Relaxed structures: P21/m ZrS3(001) on Fm-3m BaO(100)

5 cells of ZrS3(001) on 6 of BaO(100), with [120] along [01-3]; the film is strained by +1.8% and −4.1% in the plane and +1.4% along its normal. The learned potential PET-MAD placed the film on the substrate, for up to three pairs of terminations. DFT then relaxed up to 6 Å on each side of the interface, with the rest of the substrate held and the rest of the film rigid, and the same atoms of each slab alone.

The interface (42 Ba, 42 O, 90 S and 30 Zr atoms), relaxed in r2SCAN+rVV10:
204
Lattice="3.9007 7.8013 0 -7.8013 7.8013 0 0 0 57.6" pbc="T T F"
Ba 0 3.9 6.772
Ba -3.901 7.8 6.772
Ba 0 7.8 6.772
Ba 3.9 7.8 6.772
Ba -3.901 11.701 6.772
Ba -0.001 11.701 6.772
O -1.955 5.843 6.91
O 1.946 5.843 6.91
O -5.856 9.743 6.91
O -1.955 9.743 6.91
O 1.945 9.743 6.91
O -1.955 13.644 6.91
O -0.007 3.905 9.444
O -3.908 7.806 9.444
O -0.007 7.806 9.444
O 3.893 7.806 9.444
O -3.908 11.706 9.444
O -0.007 11.706 9.444
Ba -1.947 1.954 9.502
Ba -5.848 5.855 9.502
Ba -1.947 5.855 9.502
Ba 1.953 5.855 9.502
Ba -5.848 9.755 9.502
Ba -1.947 9.755 9.502
Ba 0 0 12.282
O -1.95 1.95 12.282
Ba -3.901 3.901 12.282
Ba 0 3.901 12.282
O -5.851 5.851 12.282
O -1.95 5.851 12.282
O 1.95 5.851 12.282
Ba -3.901 7.801 12.282
Ba 0 7.801 12.282
O -5.851 9.752 12.282
O -1.95 9.752 12.282
Ba -3.901 11.702 12.282
O 0 0 15.04
Ba -1.95 1.95 15.04
O -3.901 3.901 15.04
O 0 3.901 15.04
Ba -5.851 5.851 15.04
Ba -1.95 5.851 15.04
Ba 1.95 5.851 15.04
O -3.901 7.801 15.04
O 0 7.801 15.04
Ba -5.851 9.752 15.04
Ba -1.95 9.752 15.04
O -3.901 11.702 15.04
Ba 0 0 17.798
O -1.95 1.95 17.798
Ba -3.901 3.901 17.798
Ba 0 3.901 17.798
O -5.851 5.851 17.798
O -1.95 5.851 17.798
O 1.95 5.851 17.798
Ba -3.901 7.801 17.798
Ba 0 7.801 17.798
O -5.851 9.752 17.798
O -1.95 9.752 17.798
Ba -3.901 11.702 17.798
Ba -1.941 1.962 20.581
O -3.898 3.909 20.619
O 0.001 3.91 20.628
Ba -5.842 5.865 20.58
Ba -1.947 5.862 20.596
Ba 1.948 5.856 20.581
O -7.793 7.809 20.622
O -3.896 7.807 20.629
O 0.006 7.807 20.623
Ba -1.953 9.748 20.58
Ba -5.849 9.758 20.592
O -3.901 11.708 20.62
O -1.942 1.957 23.129
O 1.955 5.844 23.133
O -5.852 5.857 23.134
O -1.935 9.736 23.125
O -1.952 5.856 23.16
O -5.844 9.754 23.152
Ba -3.93 11.717 23.337
Ba -0.034 11.708 23.336
Ba -0.027 3.924 23.393
Ba -7.76 7.806 23.351
Ba -3.865 7.81 23.409
Ba 0.043 7.816 23.357
S 1.32 2.945 26.596
S -0.115 5.789 26.614
S -4.15 6.045 26.613
S 3.005 7.322 26.634
S -1.066 7.637 26.635
S -5.575 8.884 26.606
S 2.079 9.186 26.617
S -2.45 10.479 26.603
S -3.198 4.199 26.659
S -3.383 12.339 26.663
Zr 0.207 1.245 28.248
Zr -2.131 5.924 28.269
Zr 0.988 7.487 28.259
Zr -4.475 10.596 28.251
Zr -1.354 12.161 28.266
S -0.96 3.582 29.091
S 2.155 5.141 29.092
S -6.421 6.704 29.093
S -3.304 8.262 29.09
S -0.184 9.822 29.093
S 2.551 8.263 30.147
S -6.036 9.823 30.146
S -2.918 11.382 30.149
S -3.694 5.142 30.155
S -0.571 6.706 30.154
Zr -2.523 2.801 31.002
Zr 0.597 4.361 31.002
Zr -4.864 7.482 31.002
Zr -1.743 9.042 31.002
Zr -4.084 13.723 31.002
S -0.502 2.667 32.628
S -1.431 4.516 32.605
S 1.69 6.077 32.605
S -2.842 7.348 32.628
S -6.891 7.637 32.605
S 0.278 8.908 32.628
S -3.771 9.197 32.605
S -0.65 10.758 32.605
S -5.183 12.029 32.628
S -2.062 13.589 32.628
S -2.697 3.147 35.713
S 0.423 4.708 35.713
S -3.624 4.998 35.691
S -0.504 6.558 35.691
S -5.038 7.828 35.713
S 2.617 8.118 35.691
S -1.917 9.388 35.713
S -5.965 9.679 35.691
S -2.844 11.239 35.691
S -4.258 14.069 35.713
Zr -1.607 4.864 37.318
Zr 1.514 6.424 37.318
Zr -7.068 7.984 37.318
Zr -3.947 9.544 37.318
Zr -0.827 11.105 37.318
S -0.435 2.522 38.175
S -2.775 7.203 38.175
S 0.346 8.764 38.175
S -5.115 11.884 38.175
S -1.995 13.444 38.175
S -3.166 4.082 39.219
S -0.046 5.642 39.219
S 3.075 7.202 39.219
S -5.507 8.762 39.219
S -2.386 10.323 39.219
Zr 1.127 3.3 40.076
Zr -4.333 6.421 40.076
Zr -1.213 7.981 40.076
Zr 1.908 9.541 40.076
Zr -3.553 12.662 40.076
S 0.029 1.606 41.702
S -0.9 3.455 41.679
S 2.22 5.016 41.679
S -2.312 6.287 41.702
S -6.361 6.576 41.679
S 0.809 7.847 41.702
S -3.24 8.136 41.679
S -0.12 9.697 41.679
S -4.652 10.968 41.702
S -1.532 12.528 41.702
S 0.953 3.647 44.786
S -3.094 3.937 44.765
S 0.027 5.497 44.765
S -4.507 6.767 44.786
S 3.147 7.058 44.765
S -1.387 8.328 44.786
S -5.434 8.618 44.765
S 1.734 9.888 44.786
S -2.314 10.178 44.765
S -3.727 13.008 44.786
Zr -1.077 3.803 46.392
Zr 2.044 5.363 46.392
Zr -6.537 6.923 46.392
Zr -3.417 8.483 46.392
Zr -0.296 10.044 46.392
S 0.094 1.461 47.256
S -2.247 6.142 47.256
S 0.874 7.702 47.256
S -4.587 10.823 47.256
S -1.467 12.383 47.256
S -2.637 3.022 48.285
S 0.483 4.582 48.285
S -4.978 7.703 48.285
S -1.857 9.263 48.285
S -4.198 13.944 48.285
Zr -3.807 5.362 49.153
Zr -0.687 6.923 49.153
Zr 2.434 8.483 49.153
Zr -6.147 10.043 49.153
Zr -3.027 11.604 49.153
S -0.373 2.389 50.769
S -1.783 5.221 50.778
S 1.337 6.781 50.778
S -2.713 7.07 50.769
S -7.244 8.341 50.778
S 0.408 8.631 50.769
S -4.124 9.902 50.778
S -1.003 11.462 50.778
S -5.053 11.751 50.769
S -1.933 13.311 50.769

The strained slab of P21/m ZrS3(001) alone (90 S and 30 Zr atoms), relaxed in r2SCAN+rVV10:
120
Lattice="3.9007 7.8013 0 -7.8013 7.8013 0 0 0 38.4" pbc="T T F"
S 1.304 2.952 7.141
S -3.228 4.219 7.138
S -0.108 5.779 7.138
S -4.157 6.073 7.141
S 3.013 7.34 7.139
S -1.036 7.633 7.141
S -5.569 8.9 7.138
S 2.084 9.193 7.141
S -2.448 10.46 7.138
S -3.377 12.314 7.141
Zr 0.209 1.244 8.751
Zr -2.132 5.925 8.751
Zr 0.989 7.485 8.751
Zr -4.472 10.606 8.751
Zr -1.351 12.166 8.751
S -0.961 3.584 9.604
S 2.16 5.144 9.604
S -6.422 6.705 9.604
S -3.301 8.265 9.604
S -0.181 9.825 9.604
S -3.692 5.145 10.653
S -0.571 6.705 10.653
S 2.549 8.266 10.653
S -6.032 9.826 10.653
S -2.912 11.386 10.653
Zr -2.522 2.804 11.504
Zr 0.599 4.364 11.504
Zr -4.862 7.484 11.504
Zr -1.742 9.045 11.504
Zr -4.082 13.725 11.504
S -0.5 2.67 13.131
S -1.429 4.519 13.108
S 1.692 6.079 13.108
S -2.84 7.351 13.131
S -6.89 7.639 13.108
S 0.28 8.911 13.131
S -3.769 9.2 13.108
S -0.649 10.76 13.108
S -5.181 12.031 13.131
S -2.06 13.592 13.131
S -2.696 3.15 16.215
S 0.425 4.71 16.215
S -3.623 5 16.193
S -0.502 6.561 16.193
S -5.036 7.831 16.215
S 2.619 8.121 16.193
S -1.915 9.391 16.215
S -5.963 9.681 16.193
S -2.842 11.242 16.193
S -4.256 14.072 16.215
Zr -1.605 4.866 17.82
Zr 1.516 6.426 17.82
Zr -7.066 7.987 17.82
Zr -3.945 9.547 17.82
Zr -0.825 11.107 17.82
S -0.433 2.525 18.677
S -2.773 7.206 18.677
S 0.347 8.766 18.677
S -5.113 11.887 18.677
S -1.993 13.447 18.677
S -3.164 4.084 19.721
S -0.044 5.644 19.721
S 3.077 7.205 19.721
S -5.505 8.765 19.721
S -2.384 10.325 19.721
Zr 1.129 3.303 20.578
Zr -4.332 6.423 20.578
Zr -1.211 7.984 20.578
Zr 1.909 9.544 20.578
Zr -3.551 12.664 20.578
S 0.031 1.609 22.204
S -0.898 3.458 22.181
S 2.222 5.018 22.181
S -2.31 6.29 22.204
S -6.359 6.579 22.181
S 0.811 7.85 22.204
S -3.239 8.139 22.181
S -0.118 9.699 22.181
S -4.65 10.97 22.204
S -1.53 12.531 22.204
S 0.955 3.649 25.288
S -3.092 3.94 25.267
S 0.028 5.5 25.267
S -4.505 6.77 25.288
S 3.149 7.06 25.267
S -1.385 8.33 25.288
S -5.433 8.62 25.267
S 1.736 9.89 25.288
S -2.312 10.181 25.267
S -3.725 13.011 25.288
Zr -1.075 3.805 26.894
Zr 2.046 5.366 26.894
Zr -6.535 6.926 26.894
Zr -3.415 8.486 26.894
Zr -0.294 10.046 26.894
S 0.095 1.464 27.758
S -2.245 6.144 27.758
S 0.875 7.705 27.758
S -4.585 10.825 27.758
S -1.465 12.386 27.758
S -2.635 3.025 28.788
S 0.485 4.585 28.788
S -4.976 7.706 28.788
S -1.855 9.266 28.788
S -4.196 13.947 28.788
Zr -3.805 5.365 29.655
Zr -0.685 6.925 29.655
Zr 2.436 8.486 29.655
Zr -6.145 10.046 29.655
Zr -3.025 11.606 29.655
S -0.371 2.392 31.271
S -1.782 5.223 31.28
S 1.339 6.784 31.28
S -2.711 7.073 31.271
S -7.242 8.344 31.28
S 0.41 8.633 31.271
S -4.122 9.904 31.28
S -1.001 11.465 31.28
S -5.051 11.754 31.271
S -1.931 13.314 31.271
